Relaxed structures from a DFT study of Zr-Al divacancy in Zr4Al3 (P6/mmm)

They can include metastable forms and reference structures, such as a clean host or a free molecule. Learned potentials proposed many of the starting structures, and made any amorphous part.

A periodic cell (Al80Zr107), relaxed in r2SCAN:
187
Lattice="0 0 -16.1459 8.1645 -14.1413 0 -8.1645 -14.1413 0" pbc="T T T"
Al 5.437 -14.144 -16.144
Al -4.084 -11.782 -16.144
Al 4.08 -11.785 -16.143
Al 1.366 -7.067 -16.144
Al 0.001 -4.713 -16.143
Zr -2.718 -23.561 -14.745
Zr 2.716 -23.56 -14.746
Zr 0.003 -18.861 -14.719
Zr 5.435 -18.854 -14.745
Zr -5.423 -18.848 -14.744
Zr 2.705 -14.155 -14.744
Zr -2.72 -14.143 -14.745
Zr 8.161 -14.141 -14.743
Zr 0.001 -9.425 -14.743
Zr -0.004 -25.13 -13.452
Zr -2.725 -17.298 -13.468
Zr -5.424 -15.715 -13.451
Zr 0.014 -15.717 -13.468
Zr 5.432 -15.719 -13.45
Zr -5.442 -12.568 -13.454
Zr -0.008 -12.588 -13.451
Zr 5.436 -12.571 -13.452
Zr -2.724 -10.999 -13.454
Zr 2.722 -10.997 -13.453
Zr -2.728 -7.848 -13.452
Zr 2.733 -7.85 -13.45
Zr 0.005 -6.279 -13.452
Zr -0.002 -3.142 -13.453
Zr -0.002 -21.973 -13.437
Zr -2.693 -20.398 -13.432
Zr 2.701 -20.413 -13.437
Zr 2.683 -17.294 -13.432
Zr 2.718 -23.563 -12.164
Zr -5.422 -18.844 -12.161
Zr 2.702 -14.154 -12.161
Zr -2.749 -14.093 -12.166
Zr 8.154 -14.141 -12.165
Zr 0.005 -9.418 -12.165
Zr 5.442 -9.428 -12.162
Zr -2.72 -4.713 -12.162
Zr 0.018 -18.886 -12.058
Al 1.353 -25.926 -10.765
Al -0.005 -23.563 -10.758
Al -4.057 -21.181 -10.756
Al 4.08 -21.205 -10.758
Al -6.779 -16.497 -10.765
Al -4.022 -16.481 -10.764
Al 4.042 -16.505 -10.756
Al 6.8 -16.499 -10.763
Al -0.046 -14.185 -10.764
Al -5.455 -14.138 -10.767
Al 5.429 -14.147 -10.763
Al -4.086 -11.777 -10.768
Al -1.357 -11.772 -10.767
Al 1.347 -11.805 -10.765
Al 4.072 -11.791 -10.766
Al 6.796 -11.787 -10.764
Al -2.717 -9.421 -10.765
Al 2.724 -9.425 -10.763
Al -1.355 -7.066 -10.764
Al 1.373 -7.062 -10.763
Al 0.011 -4.708 -10.766
Al -1.344 -21.19 -10.71
Al 1.349 -21.191 -10.717
Al 2.694 -18.859 -10.71
Al -2.633 -18.804 -10.703
Al 1.272 -16.55 -10.703
Zr -5.422 -18.842 -9.37
Zr 2.7 -14.154 -9.37
Zr -2.755 -14.084 -9.369
Zr 8.155 -14.143 -9.367
Zr -5.44 -9.432 -9.365
Zr 0.006 -9.42 -9.367
Zr 5.438 -9.436 -9.365
Zr -2.712 -4.713 -9.365
Zr 0.069 -18.974 -8.817
Zr -0.003 -25.147 -8.072
Zr 0.004 -22.05 -8.055
Zr 2.765 -20.456 -8.055
Zr -2.74 -20.436 -8.061
Zr 2.739 -17.273 -8.061
Zr -5.428 -15.713 -8.079
Zr 5.441 -15.715 -8.073
Zr -5.441 -12.572 -8.077
Zr -0.008 -12.583 -8.079
Zr 5.437 -12.574 -8.075
Zr -2.721 -11.001 -8.077
Zr 2.72 -10.999 -8.076
Zr -2.714 -7.857 -8.072
Zr 2.724 -7.856 -8.073
Zr 0.006 -6.282 -8.075
Zr 0.001 -3.141 -8.076
Zr -2.754 -17.275 -8.049
Zr 0.008 -15.68 -8.049
Zr -5.428 -18.847 -6.785
Zr 2.707 -14.151 -6.785
Zr -2.72 -14.144 -6.791
Zr -5.439 -9.434 -6.78
Zr 0.002 -9.427 -6.787
Zr 5.441 -9.431 -6.781
Zr -2.717 -4.714 -6.781
Zr -0.002 -0.002 -6.787
Al 0.001 -23.583 -5.381
Al -1.377 -21.246 -5.412
Al 1.382 -21.249 -5.41
Al -2.756 -18.855 -5.409
Al 2.759 -18.858 -5.412
Al -4.088 -16.493 -5.385
Al -1.378 -16.468 -5.414
Al 1.377 -16.468 -5.409
Al 4.09 -16.495 -5.387
Al -5.444 -14.141 -5.385
Al -0.002 -14.134 -5.385
Al 5.443 -14.143 -5.384
Al -6.804 -11.79 -5.381
Al -4.081 -11.786 -5.387
Al -1.361 -11.783 -5.385
Al 1.359 -11.784 -5.386
Al 4.08 -11.787 -5.386
Al 6.802 -11.79 -5.383
Al -2.717 -9.43 -5.381
Al 2.719 -9.43 -5.383
Al -4.07 -7.078 -5.381
Al -1.355 -7.072 -5.383
Al 1.362 -7.072 -5.384
Al 4.076 -7.076 -5.387
Al 0.003 -4.713 -5.386
Al -1.358 -2.356 -5.383
Al 1.361 -2.355 -5.386
Zr 0.001 -18.857 -4.396
Zr -2.725 -14.135 -3.98
Zr 2.726 -14.135 -3.978
Zr -5.437 -9.438 -3.975
Zr 0.001 -9.428 -3.979
Zr 5.439 -9.436 -3.976
Zr -2.712 -4.714 -3.976
Zr 2.713 -4.714 -3.978
Zr 0 -0.001 -3.978
Zr -0.002 -25.136 -2.693
Zr -0.001 -21.97 -2.74
Zr -2.697 -20.411 -2.74
Zr 2.698 -20.412 -2.74
Zr -2.697 -17.298 -2.742
Zr 2.696 -17.298 -2.74
Zr -5.437 -15.717 -2.695
Zr 0 -15.741 -2.742
Zr 5.439 -15.716 -2.693
Zr -5.444 -12.572 -2.69
Zr 0 -12.578 -2.695
Zr 5.442 -12.572 -2.69
Zr -2.719 -10.999 -2.69
Zr 2.721 -10.998 -2.69
Zr -2.724 -7.853 -2.693
Zr 2.727 -7.854 -2.693
Zr 0.003 -6.285 -2.69
Zr -0.001 -3.142 -2.69
Zr 0.002 -18.859 -1.503
Zr -2.718 -23.563 -1.401
Zr 2.718 -23.562 -1.401
Zr -5.438 -18.856 -1.403
Zr 5.436 -18.855 -1.401
Zr -2.719 -14.145 -1.403
Zr 2.719 -14.146 -1.403
Zr 0 -9.427 -1.398
Zr -0.001 0 -1.398
Al 1.359 -25.921 0
Al -0.001 -23.558 -0.007
Al -4.071 -21.205 -0.005
Al -1.35 -21.194 -0.015
Al 1.351 -21.195 -0.014
Al 4.073 -21.206 -0.007
Al -2.7 -18.853 -0.023
Al 2.701 -18.856 -0.015
Al -6.8 -16.499 0.001
Al -4.072 -16.502 -0.013
Al -1.351 -16.515 -0.013
Al 1.348 -16.516 -0.023
Al 4.071 -16.504 -0.005
Al 6.799 -16.5 0.002
Al -0.002 -14.152 -0.013
Al -5.441 -14.142 0
Al -1.362 -11.787 0
Al 1.359 -11.788 0.001
Al 6.802 -11.781 0.002
Al -2.725 -9.424 0
Al 2.725 -9.424 0.002
Al -1.363 -7.067 0.002

A periodic cell (Al80Zr107), relaxed in r2SCAN:
187
Lattice="0 0 -16.1459 8.1645 -14.1413 0 -8.1645 -14.1413 0" pbc="T T T"
Zr 0.002 -18.859 -14.738
Zr -5.43 -18.848 -14.74
Zr -2.724 -14.138 -14.739
Zr 2.713 -14.147 -14.743
Zr -5.443 -9.428 -14.743
Zr 0.001 -9.425 -14.742
Zr 5.442 -9.428 -14.742
Zr -2.718 -4.715 -14.742
Zr 0 -0.002 -14.742
Zr -0.005 -25.143 -13.453
Zr -0.001 -21.996 -13.451
Zr 2.718 -20.427 -13.452
Zr -2.733 -17.291 -13.46
Zr 2.716 -17.291 -13.464
Zr 0.012 -15.706 -13.465
Zr 5.444 -15.713 -13.454
Zr -5.442 -12.573 -13.451
Zr -0.009 -12.572 -13.464
Zr 5.438 -12.573 -13.453
Zr -2.723 -11.003 -13.452
Zr 2.722 -10.998 -13.454
Zr -2.718 -7.855 -13.452
Zr 2.722 -7.856 -13.451
Zr 0.001 -3.143 -13.451
Zr -2.716 -20.414 -13.448
Zr -5.43 -15.714 -13.448
Zr 0.004 -6.283 -13.45
Zr 0.029 -18.903 -12.159
Zr -5.429 -18.848 -12.157
Zr 2.701 -14.154 -12.161
Zr -2.748 -14.092 -12.159
Zr 8.157 -14.142 -12.161
Zr -5.446 -9.429 -12.162
Zr 0.003 -9.427 -12.161
Zr 5.439 -9.434 -12.161
Zr -2.719 -4.712 -12.161
Al 1.356 -25.93 -10.758
Al -0.006 -23.571 -10.758
Al -4.069 -21.193 -10.756
Al -1.363 -21.216 -10.758
Al 1.36 -21.211 -10.754
Al 2.727 -18.852 -10.758
Al -2.682 -18.816 -10.764
Al -6.78 -16.497 -10.756
Al -4.028 -16.485 -10.764
Al 1.318 -16.517 -10.8
Al 4.052 -16.498 -10.758
Al 6.8 -16.497 -10.76
Al -0.037 -14.169 -10.8
Al -5.447 -14.142 -10.758
Al 5.427 -14.148 -10.761
Al -4.081 -11.786 -10.754
Al -1.354 -11.782 -10.758
Al 1.346 -11.812 -10.758
Al 4.069 -11.796 -10.761
Al 6.796 -11.79 -10.758
Al -2.718 -9.428 -10.759
Al 2.721 -9.432 -10.76
Al -4.081 -7.068 -10.759
Al -1.357 -7.069 -10.758
Al 1.367 -7.067 -10.758
Al 0.006 -4.711 -10.758
Zr 0.014 -18.856 -9.364
Zr -5.42 -18.842 -9.358
Zr 5.436 -18.85 -9.359
Zr 2.681 -14.165 -9.364
Zr -2.715 -14.129 -9.364
Zr 8.157 -14.143 -9.361
Zr -5.444 -9.429 -9.36
Zr 0.001 -9.437 -9.359
Zr 5.437 -9.434 -9.361
Zr -0.006 -25.144 -8.073
Zr -0.003 -21.979 -8.073
Zr -2.708 -20.384 -8.073
Zr 2.705 -20.402 -8.073
Zr -2.743 -17.297 -8.073
Zr 2.695 -17.277 -8.073
Zr -5.399 -15.723 -8.073
Zr 5.425 -15.718 -8.073
Al 0.112 -15.649 -8.073
Zr -5.428 -12.582 -8.073
Zr -0.007 -12.598 -8.073
Zr 5.423 -12.582 -8.073
Zr -2.708 -11.026 -8.073
Zr 2.708 -11.012 -8.073
Zr -2.721 -7.856 -8.073
Zr 2.724 -7.859 -8.073
Zr 0.004 -6.283 -8.073
Zr -0.001 -3.14 -8.073
Zr 0.014 -18.856 -6.782
Zr -5.42 -18.842 -6.787
Zr 5.436 -18.85 -6.787
Zr 2.681 -14.165 -6.781
Zr -2.715 -14.129 -6.782
Zr 8.157 -14.143 -6.785
Zr -5.444 -9.429 -6.785
Zr 0.001 -9.437 -6.787
Zr 5.437 -9.434 -6.785
Al 1.356 -25.93 -5.388
Al -0.006 -23.571 -5.388
Al -4.069 -21.193 -5.39
Al -1.364 -21.216 -5.388
Al 1.36 -21.211 -5.392
Al 2.727 -18.852 -5.388
Al -2.682 -18.816 -5.381
Al -6.78 -16.497 -5.39
Al -4.028 -16.485 -5.381
Al 4.052 -16.498 -5.388
Al 6.8 -16.497 -5.386
Al -5.447 -14.142 -5.388
Al 5.427 -14.148 -5.385
Al -4.081 -11.786 -5.392
Al -1.354 -11.782 -5.388
Al 1.346 -11.812 -5.388
Al 4.069 -11.796 -5.385
Al 6.796 -11.79 -5.388
Al -2.718 -9.428 -5.387
Al 2.721 -9.432 -5.386
Al -4.081 -7.068 -5.387
Al -1.357 -7.069 -5.388
Al 1.367 -7.067 -5.388
Al 0.006 -4.711 -5.388
Al 1.318 -16.517 -5.345
Al -0.037 -14.169 -5.345
Zr 0.029 -18.903 -3.987
Zr -5.429 -18.848 -3.989
Zr 2.701 -14.153 -3.985
Zr -2.748 -14.092 -3.987
Zr 8.157 -14.142 -3.985
Zr -5.446 -9.429 -3.983
Zr 0.003 -9.427 -3.985
Zr 5.439 -9.434 -3.985
Zr -2.719 -4.712 -3.985
Zr -0.005 -25.143 -2.693
Zr -0.002 -21.996 -2.695
Zr -2.716 -20.415 -2.698
Zr 2.717 -20.427 -2.694
Zr -2.733 -17.291 -2.685
Zr 2.715 -17.291 -2.682
Zr -5.43 -15.714 -2.698
Zr 0.012 -15.706 -2.68
Zr 5.444 -15.713 -2.691
Zr -5.442 -12.573 -2.695
Zr -0.009 -12.572 -2.682
Zr 5.438 -12.573 -2.693
Zr -2.723 -11.003 -2.694
Zr 2.722 -10.998 -2.692
Zr -2.718 -7.855 -2.694
Zr 2.722 -7.856 -2.695
Zr 0.004 -6.283 -2.696
Zr 0.001 -3.143 -2.695
Zr 0.002 -18.859 -1.407
Zr -5.43 -18.848 -1.406
Zr -2.724 -14.138 -1.407
Zr 2.713 -14.147 -1.403
Zr -5.443 -9.428 -1.403
Zr 0.001 -9.425 -1.404
Zr 5.442 -9.428 -1.403
Zr -2.718 -4.715 -1.404
Zr 0 -0.001 -1.403
Al -0.001 -23.57 0
Al -4.079 -21.21 0
Al -1.36 -21.212 0
Al 1.361 -21.215 0
Al -2.716 -18.852 0
Al 2.722 -18.859 0
Al -6.8 -16.497 0
Al -4.076 -16.496 0
Al -1.36 -16.498 0
Al 1.356 -16.502 0
Al 4.082 -16.5 0
Al -5.442 -14.141 0
Al -0.005 -14.144 0
Al 5.441 -14.143 0
Al -6.805 -11.785 0
Al -4.084 -11.783 0
Al -1.364 -11.783 0
Al 1.359 -11.784 0
Al 4.08 -11.786 0
Al 6.801 -11.786 0
Al -2.722 -9.426 0
Al 2.721 -9.426 0
Al -4.081 -7.072 0
Al -1.358 -7.069 0
Al 1.364 -7.067 0
Al 0.005 -4.713 0
Al -1.359 -2.358 0

A periodic cell (Al80Zr107), relaxed in r2SCAN:
187
Lattice="0 0 -16.1459 8.1645 -14.1413 0 -8.1645 -14.1413 0" pbc="T T T"
Al -4.08 -21.211 -16.143
Al -1.36 -21.212 -16.144
Al -2.719 -18.853 -16.143
Al -6.802 -16.497 -16.143
Al -4.079 -16.497 -16.143
Al -1.36 -16.497 -16.137
Al 4.082 -16.498 -16.143
Al -5.442 -14.141 -16.144
Al 1.361 -11.785 -16.143
Al 1.363 -7.069 -16.144
Al 0.003 -4.713 -16.144
Zr 0.002 -18.855 -14.739
Zr -5.431 -18.848 -14.74
Zr -2.721 -14.139 -14.739
Zr 2.711 -14.148 -14.74
Zr -5.443 -9.427 -14.744
Zr 0.001 -9.424 -14.744
Zr 5.441 -9.428 -14.743
Zr -2.718 -4.715 -14.744
Zr -0.001 -0.001 -14.743
Zr -0.005 -25.143 -13.457
Zr 0 -21.998 -13.455
Zr 2.719 -20.425 -13.453
Zr -2.728 -17.287 -13.458
Zr 2.715 -17.289 -13.461
Zr 0.017 -15.703 -13.467
Zr 5.441 -15.713 -13.454
Zr -5.444 -12.57 -13.455
Zr -0.008 -12.573 -13.461
Zr 5.438 -12.573 -13.455
Zr -2.721 -11.001 -13.453
Zr 2.72 -11 -13.454
Zr -2.716 -7.853 -13.455
Zr 2.722 -7.856 -13.452
Zr 0.004 -6.282 -13.451
Zr 0.001 -3.142 -13.452
Zr -2.714 -20.414 -13.448
Zr -5.429 -15.712 -13.448
Zr 0.031 -18.91 -12.157
Zr -5.425 -18.845 -12.159
Zr -2.754 -14.087 -12.157
Zr 8.154 -14.143 -12.162
Zr -5.444 -9.428 -12.164
Zr 0.004 -9.425 -12.166
Zr 5.436 -9.436 -12.162
Zr -2.717 -4.711 -12.166
Zr 2.697 -14.155 -12.146
Al 1.351 -25.927 -10.765
Al -0.006 -23.577 -10.765
Al -4.071 -21.192 -10.76
Al -1.366 -21.229 -10.767
Al 1.367 -21.223 -10.764
Al 2.73 -18.855 -10.761
Al -2.676 -18.816 -10.767
Al -6.781 -16.498 -10.76
Al -4.026 -16.478 -10.767
Al 1.304 -16.522 -10.784
Al 4.049 -16.5 -10.761
Al 6.799 -16.499 -10.761
Al -0.049 -14.178 -10.784
Al -5.46 -14.138 -10.767
Al 5.43 -14.148 -10.763
Al -4.088 -11.774 -10.764
Al -1.357 -11.777 -10.762
Al 1.343 -11.812 -10.761
Al 4.07 -11.792 -10.763
Al 6.796 -11.789 -10.764
Al -2.715 -9.422 -10.763
Al 2.718 -9.431 -10.761
Al -4.075 -7.068 -10.763
Al -1.356 -7.068 -10.762
Al 1.368 -7.066 -10.76
Al 0.008 -4.71 -10.76
Zr 0.026 -18.948 -9.378
Zr -5.416 -18.84 -9.363
Zr 5.433 -18.847 -9.362
Zr -2.789 -14.073 -9.378
Zr 2.727 -14.138 -9.375
Zr 8.155 -14.143 -9.363
Zr -5.443 -9.428 -9.363
Zr 0.002 -9.44 -9.362
Zr 5.437 -9.435 -9.363
Zr -0.004 -25.142 -8.074
Zr 0 -21.994 -8.076
Zr -2.706 -20.385 -8.08
Zr 2.713 -20.404 -8.075
Zr -2.727 -17.288 -8.059
Zr 2.694 -17.278 -8.082
Zr -5.4 -15.719 -8.08
Zr 5.416 -15.721 -8.075
Zr -5.44 -12.572 -8.076
Zr -0.009 -12.596 -8.082
Zr 5.434 -12.575 -8.076
Zr -2.706 -11.017 -8.075
Zr 2.7 -11.018 -8.075
Zr -2.72 -7.855 -8.073
Zr 2.723 -7.857 -8.074
Zr 0.003 -6.283 -8.074
Zr 0 -3.141 -8.074
Zr 0.005 -18.898 -6.78
Zr -5.418 -18.84 -6.79
Zr 5.427 -18.845 -6.789
Zr -2.756 -14.116 -6.78
Zr 2.755 -14.122 -6.775
Zr -5.442 -9.427 -6.787
Zr 0.001 -9.447 -6.789
Zr 5.441 -9.427 -6.787
Zr -0.001 -0.002 -6.787
Al 0 -23.57 -5.382
Al -4.08 -21.209 -5.388
Al -1.361 -21.212 -5.384
Al 1.363 -21.215 -5.382
Al -2.715 -18.846 -5.386
Al 2.717 -18.848 -5.386
Al -6.801 -16.498 -5.388
Al -4.071 -16.497 -5.386
Al 4.073 -16.498 -5.387
Al -5.444 -14.141 -5.384
Al 5.444 -14.142 -5.383
Al -6.805 -11.784 -5.382
Al -4.084 -11.781 -5.383
Al -1.357 -11.792 -5.386
Al 1.356 -11.792 -5.387
Al 4.082 -11.783 -5.383
Al 6.803 -11.785 -5.385
Al -2.72 -9.428 -5.385
Al 2.72 -9.428 -5.387
Al -4.082 -7.07 -5.385
Al -1.359 -7.07 -5.386
Al 1.362 -7.07 -5.386
Al 0.001 -4.713 -5.386
Al -1.362 -2.358 -5.387
Al -1.362 -16.499 -5.348
Al 1.364 -16.499 -5.346
Al 0.001 -14.138 -5.346
Zr -5.437 -18.851 -3.98
Zr 5.438 -18.852 -3.982
Zr 0.001 -18.847 -3.995
Zr -2.714 -14.145 -3.995
Zr 2.719 -14.143 -3.995
Zr -5.443 -9.428 -3.984
Zr 0 -9.434 -3.982
Zr 5.443 -9.427 -3.985
Zr 0 0 -3.985
Zr -0.001 -25.141 -2.69
Zr -0.001 -21.997 -2.691
Zr -2.72 -20.424 -2.692
Zr 2.72 -20.425 -2.692
Zr -2.726 -17.287 -2.678
Zr 2.727 -17.286 -2.68
Zr -5.44 -15.713 -2.692
Zr 0 -15.712 -2.698
Zr 5.443 -15.711 -2.692
Zr -5.443 -12.571 -2.691
Zr 0 -12.563 -2.68
Zr 5.442 -12.57 -2.69
Zr -2.721 -11.001 -2.692
Zr 2.722 -10.999 -2.692
Zr -2.718 -7.854 -2.693
Zr 2.72 -7.855 -2.692
Zr 0.002 -6.284 -2.693
Zr 0 -3.144 -2.692
Zr 0 -18.853 -1.401
Zr -2.72 -14.142 -1.401
Zr 2.719 -14.142 -1.404
Zr -5.443 -9.427 -1.403
Zr 0.001 -9.424 -1.402
Zr 5.442 -9.427 -1.403
Zr -2.718 -4.715 -1.402
Zr 2.72 -4.714 -1.4
Zr 0.001 -0.001 -1.403
Al 0 -23.569 -0.001
Al 1.361 -21.213 0.001
Al 2.722 -18.857 0.001
Al 1.359 -16.499 0
Al -0.001 -14.142 0
Al 5.441 -14.142 0.001
Al -6.804 -11.785 -0.001
Al -4.083 -11.783 0.001
Al -1.362 -11.783 0.001
Al 4.081 -11.785 0.001
Al 6.801 -11.786 0.001
Al -2.721 -9.426 -0.001
Al 2.722 -9.427 0.001
Al -4.081 -7.071 -0.001
Al -1.359 -7.069 0
Al -1.36 -2.357 0.001

A periodic cell (Al80Zr107), relaxed in r2SCAN:
187
Lattice="0 0 -16.1459 8.1645 -14.1413 0 -8.1645 -14.1413 0" pbc="T T T"
Al -1.356 -21.199 -16.135
Al 1.345 -21.199 -16.13
Al -2.707 -18.859 -16.141
Al 2.696 -18.859 -16.135
Al -1.357 -16.519 -16.129
Al 1.345 -16.52 -16.141
Zr 2.713 -23.568 -14.753
Zr -5.437 -18.856 -14.753
Zr 5.431 -18.859 -14.753
Zr 2.707 -14.155 -14.752
Zr 8.158 -14.146 -14.756
Zr -0.005 -9.431 -14.756
Zr 5.44 -9.427 -14.753
Zr -2.724 -14.151 -14.742
Zr -0.006 -18.859 -14.629
Zr -0.007 -25.138 -13.462
Zr -5.432 -15.722 -13.457
Zr 5.436 -15.719 -13.463
Zr -5.445 -12.577 -13.462
Zr -0.01 -12.592 -13.457
Zr 5.437 -12.575 -13.465
Zr -2.727 -11.008 -13.462
Zr 2.717 -11 -13.465
Zr -2.732 -7.856 -13.462
Zr 2.719 -7.861 -13.463
Zr -0.005 -6.289 -13.465
Zr -0.009 -3.146 -13.465
Zr -0.011 -21.967 -13.41
Zr -2.703 -20.405 -13.415
Zr 2.688 -20.409 -13.41
Zr -2.726 -17.319 -13.436
Zr 2.681 -17.296 -13.415
Zr 0.02 -15.734 -13.436
Zr -2.744 -14.116 -12.169
Zr 2.718 -14.137 -12.179
Zr 8.153 -14.146 -12.177
Zr -5.446 -9.437 -12.181
Zr -0.003 -9.427 -12.177
Zr 5.432 -9.442 -12.18
Zr -2.715 -4.718 -12.18
Zr 2.708 -4.716 -12.179
Zr -0.009 -18.853 -11.738
Al 1.35 -25.935 -10.775
Al -0.01 -23.585 -10.775
Al 1.369 -21.24 -10.753
Al -6.791 -16.502 -10.774
Al -4.049 -16.492 -10.776
Al 4.076 -16.494 -10.775
Al -0.035 -14.174 -10.776
Al -5.46 -14.145 -10.776
Al 5.436 -14.145 -10.774
Al -4.088 -11.789 -10.774
Al -1.361 -11.778 -10.776
Al 1.346 -11.804 -10.774
Al 4.072 -11.79 -10.771
Al 6.796 -11.792 -10.775
Al -2.721 -9.43 -10.775
Al 2.711 -9.434 -10.773
Al -4.076 -7.078 -10.775
Al -1.362 -7.075 -10.775
Al 1.355 -7.074 -10.774
Al 4.069 -7.07 -10.776
Al -0.002 -4.715 -10.771
Al -1.362 -2.358 -10.773
Al -1.389 -21.253 -10.748
Al -2.767 -18.854 -10.747
Al 2.759 -18.858 -10.748
Al 1.37 -16.466 -10.747
Zr 2.712 -23.566 -9.376
Zr 5.438 -18.86 -9.373
Zr -2.756 -14.096 -9.374
Zr 2.708 -14.148 -9.375
Zr 8.153 -14.147 -9.372
Zr -0.002 -9.427 -9.371
Zr 5.437 -9.433 -9.373
Zr 2.722 -4.713 -9.375
Zr -0.008 -25.142 -8.085
Zr -0.003 -22.041 -8.104
Zr 2.749 -20.452 -8.104
Zr -2.744 -20.429 -8.109
Zr -2.772 -17.276 -8.09
Zr 2.723 -17.273 -8.109
Zr -5.438 -15.72 -8.089
Zr 0.006 -15.672 -8.09
Zr 5.436 -15.718 -8.085
Zr -5.444 -12.577 -8.085
Zr -0.009 -12.585 -8.089
Zr 5.435 -12.575 -8.084
Zr -2.727 -11.008 -8.085
Zr 2.716 -11 -8.083
Zr -2.728 -7.858 -8.085
Zr 2.717 -7.86 -8.085
Zr -0.004 -6.288 -8.084
Zr -0.008 -3.145 -8.084
Zr -0.007 -18.857 -7.198
Zr 2.716 -23.573 -6.792
Zr -5.439 -18.854 -6.792
Zr 5.436 -18.86 -6.792
Zr 2.706 -14.151 -6.791
Zr -2.726 -14.147 -6.799
Zr 8.158 -14.147 -6.793
Zr -0.004 -9.431 -6.793
Zr 5.438 -9.43 -6.792
Al 1.355 -25.929 -5.392
Al -0.005 -23.562 -5.399
Al -4.076 -21.209 -5.402
Al -1.348 -21.187 -5.436
Al 1.339 -21.189 -5.436
Al 4.067 -21.211 -5.399
Al -2.692 -18.858 -5.435
Al 2.682 -18.86 -5.436
Al -4.076 -16.508 -5.397
Al -1.35 -16.531 -5.442
Al 1.336 -16.532 -5.435
Al 4.064 -16.509 -5.402
Al 6.796 -16.503 -5.393
Al -0.007 -14.158 -5.397
Al -5.447 -14.146 -5.394
Al 5.435 -14.146 -5.393
Al -4.088 -11.789 -5.392
Al -1.367 -11.79 -5.394
Al 1.355 -11.79 -5.394
Al 4.076 -11.789 -5.391
Al 6.797 -11.787 -5.393
Al -2.728 -9.432 -5.392
Al 2.717 -9.431 -5.393
Al -1.367 -7.074 -5.393
Al 1.357 -7.073 -5.393
Al -0.006 -4.718 -5.391
Al 1.357 -2.362 -5.395
Zr -0.006 -18.86 -4.059
Zr 2.714 -23.57 -3.991
Zr 5.431 -18.859 -3.992
Zr -2.725 -14.15 -3.992
Zr 2.714 -14.15 -3.991
Zr 8.159 -14.146 -3.99
Zr -0.005 -9.432 -3.99
Zr 5.44 -9.426 -3.992
Zr 2.72 -4.719 -3.992
Zr -0.006 -25.135 -2.703
Zr -0.006 -21.983 -2.709
Zr -2.712 -20.42 -2.71
Zr 2.7 -20.421 -2.709
Zr -2.712 -17.297 -2.71
Zr 2.699 -17.296 -2.71
Zr -5.438 -15.723 -2.703
Zr -0.006 -15.735 -2.709
Zr 5.43 -15.722 -2.703
Zr -5.446 -12.575 -2.701
Zr -0.006 -12.586 -2.703
Zr 5.435 -12.574 -2.702
Zr -2.728 -11.006 -2.701
Zr 2.717 -11.003 -2.702
Zr -2.735 -7.856 -2.703
Zr 2.723 -7.857 -2.703
Zr -0.005 -6.287 -2.702
Zr -0.007 -3.148 -2.702
Zr 2.712 -23.566 -1.408
Zr -0.004 -18.863 -1.413
Zr 5.429 -18.859 -1.409
Zr -2.724 -14.152 -1.405
Zr 2.713 -14.152 -1.409
Zr 8.16 -14.145 -1.412
Zr -0.007 -9.432 -1.411
Zr 5.441 -9.425 -1.409
Zr 2.723 -4.719 -1.41
Al 1.355 -25.926 -0.009
Al -0.005 -23.562 0
Al -4.079 -21.211 0
Al 4.067 -21.211 0
Al -4.077 -16.507 -0.003
Al 4.068 -16.508 0
Al 6.795 -16.504 -0.01
Al -0.007 -14.157 -0.002
Al -5.445 -14.147 -0.007
Al 5.434 -14.147 -0.009
Al -4.088 -11.789 -0.007
Al -1.367 -11.793 -0.007
Al 1.354 -11.793 -0.007
Al 4.076 -11.789 -0.01
Al 6.798 -11.785 -0.009
Al -2.731 -9.43 -0.009
Al 2.718 -9.43 -0.01
Al -1.37 -7.073 -0.009
Al 1.358 -7.073 -0.009
Al -0.005 -4.718 -0.011
Al 1.359 -2.363 -0.007
